Relaxed structures: R-3m NaInSe2(10-14) on P4/nmm SrHCl(001)

1 cell of NaInSe2(10-14) on 2 of SrHCl(001), with [1-210] along [100]; the film is strained by +2.6% and −1.4% in the plane and −0.2% along its normal. The learned potential PET-MAD placed the film on the substrate, for up to three pairs of terminations. DFT then relaxed up to 6 Å on each side of the interface, with the rest of the substrate held and the rest of the film rigid, and the same atoms of each slab alone.

The interface (12 Cl, 12 H, 8 In, 8 Na, 16 Se and 12 Sr atoms), relaxed in r2SCAN+rVV10:
68
Lattice="4.0846 0 0 0 8.1691 0 0 0 56" pbc="T T F"
Cl 2.045 0.005 7.185
Cl 2.045 4.089 7.185
Sr 0.003 2.046 8.298
Sr 0.003 6.13 8.298
H 0.001 0.001 9.703
H 2.04 2.044 9.702
H 0.001 4.086 9.703
H 2.04 6.129 9.702
Sr 2.041 0.002 11.098
Sr 2.041 4.087 11.098
Cl 0 2.042 12.15
Cl 0 6.127 12.15
Cl 2.042 0 14.206
Cl 2.042 4.085 14.206
Sr 0 2.042 15.24
Sr 0 6.127 15.24
H 0 0 16.649
H 2.042 2.042 16.649
H 0 4.085 16.649
H 2.042 6.127 16.649
Sr 2.042 0 18.057
Sr 2.042 4.085 18.057
Cl 0 2.042 19.092
Cl 0 6.127 19.092
Cl 2.042 0 21.148
Cl 2.042 4.085 21.148
Sr 0.001 2.037 22.178
Sr 0.001 6.136 22.178
H 0.001 0.004 23.605
H 2.044 2.037 23.584
H 0.001 4.086 23.554
H 2.043 6.14 23.574
Sr 2.044 4.1 24.948
Sr 2.044 8.164 25.027
Cl 0.002 2.105 25.939
Cl 0.002 6.079 25.961
Se 2.046 0.117 28.391
Na 0.004 6.068 28.636
Se 2.047 3.816 28.655
In 0.004 1.889 28.754
Se 0.005 1.979 31.439
In 2.047 3.891 31.441
Na 2.047 7.963 31.384
Se 0.005 5.776 31.549
Se 2.048 3.875 34.216
Na 0.006 1.678 34.319
In 0.006 5.761 34.316
Se 2.05 7.649 34.42
Se 0.006 5.758 37.078
Na 2.048 3.562 37.181
In 2.048 7.644 37.179
Se 0.007 1.363 37.282
Se 2.048 7.642 39.94
In 0.006 1.359 40.041
Na 0.006 5.445 40.043
Se 2.05 3.246 40.145
Se 0.006 1.356 42.802
In 2.048 3.242 42.903
Na 2.048 7.328 42.905
Se 0.007 5.13 43.007
Se 2.049 3.241 45.667
Se 2.049 7.043 45.725
Na 0.006 1.064 45.837
In 0.007 5.117 45.774
In 2.052 7.195 48.362
Se 0.004 5.243 48.518
Na 2.053 2.978 48.652
Se 0.011 0.74 48.86

The strained slab of R-3m NaInSe2(10-14) alone (8 In, 8 Na and 16 Se atoms), relaxed in r2SCAN+rVV10:
32
Lattice="4.0846 0 0 0 8.1691 0 0 0 33.6" pbc="T T F"
Se 2.057 0.159 6.546
Na 0.011 6.079 6.736
Se 2.053 3.811 6.877
In 0.014 1.867 7.044
In 2.053 3.929 9.635
Na 2.054 7.979 9.566
Se 0.012 1.995 9.681
Se 0.011 5.808 9.728
Se 2.053 3.916 12.41
Na 0.011 1.719 12.513
In 0.011 5.801 12.511
Se 2.055 7.689 12.615
Se 0.011 5.799 15.273
Na 2.053 3.602 15.375
In 2.053 7.685 15.373
Se 0.012 1.403 15.477
Se 2.053 7.682 18.135
In 0.011 1.399 18.235
Na 0.011 5.485 18.237
Se 2.055 3.287 18.339
Se 0.011 1.397 20.997
In 2.053 3.282 21.097
Na 2.053 7.369 21.099
Se 0.012 5.17 21.201
Se 2.054 3.281 23.861
Se 2.054 7.084 23.919
Na 0.012 1.104 24.031
In 0.012 5.158 23.969
In 2.057 7.235 26.556
Se 0.009 5.284 26.713
Na 2.058 3.019 26.846
Se 0.017 0.78 27.055
